Relaxed surfaces of BaSiF6 (R-3m)

Miller indices refer to the conventional cell with roughly a = 7.2 Å, c = 7.0 Å. A slab's termination, or an adsorbate's site, needn't be the most stable one. Unless it was free, the lattice is the bulk crystal's, which may come from another functional.

A (11-20) slab (3 Ba, 18 F and 3 Si atoms), relaxed in r2SCAN:
24
Lattice="4.7633 0 0 -1.353 6.0913 0 0 0 25.3716" pbc="T T F"
F 1.047 0.635 7.904
F 2.364 5.457 7.904
Si 0 0 9.032
F 3.964 1.523 9.057
F -0.554 4.568 9.057
Ba 1.705 3.046 9.164
F 1.048 0.572 10.267
F 2.362 5.519 10.267
F 2.999 2.511 11.501
F 0.411 3.58 11.501
Ba 2.382 0 12.686
F 0.027 1.509 12.686
Si -0.676 3.046 12.686
F 3.383 4.582 12.686
F 2.999 2.511 13.871
F 0.411 3.58 13.871
F 1.048 0.572 15.104
F 2.362 5.519 15.104
Ba 1.705 3.046 16.207
Si 0 0 16.34
F 3.964 1.523 16.315
F -0.554 4.568 16.315
F 1.047 0.635 17.468
F 2.364 5.457 17.468

A (10-10) slab (5 Ba, 30 F and 5 Si atoms), relaxed in r2SCAN:
40
Lattice="6.981 0 0 0 7.1988 0 0 0 26.8523" pbc="T T F"
F 1.172 3.599 7.95
F 6.07 2.43 8.602
F 6.07 4.769 8.602
Si 0.099 3.599 9.238
Ba 3.632 3.599 9.388
F 5.675 0 10.039
F 1.1 2.393 9.97
F 1.1 4.806 9.97
F 3.622 1.18 10.559
F 3.622 6.019 10.559
F 6.106 3.599 10.676
Si 4.608 0 11.304
Ba 1.065 0 11.382
F 3.324 3.599 12.047
F 5.541 1.196 12.071
F 5.541 6.002 12.071
F 3.535 0 12.626
F 1.326 2.413 12.753
F 1.326 4.786 12.753
Si 2.327 3.599 13.426
Ba 5.817 3.599 13.426
F 3.328 2.413 14.099
F 3.328 4.786 14.099
F 1.119 0 14.227
F 6.094 1.196 14.781
F 1.33 3.599 14.805
F 6.094 6.002 14.781
Si 0.046 0 15.549
Ba 3.589 0 15.47
F 5.529 3.599 16.176
F 1.032 1.18 16.293
F 1.032 6.019 16.293
F 5.96 0 16.814
F 3.554 2.393 16.883
F 3.554 4.806 16.883
Ba 1.022 3.599 17.464
Si 4.555 3.599 17.615
F 5.565 2.43 18.251
F 5.565 4.769 18.251
F 3.482 3.599 18.902
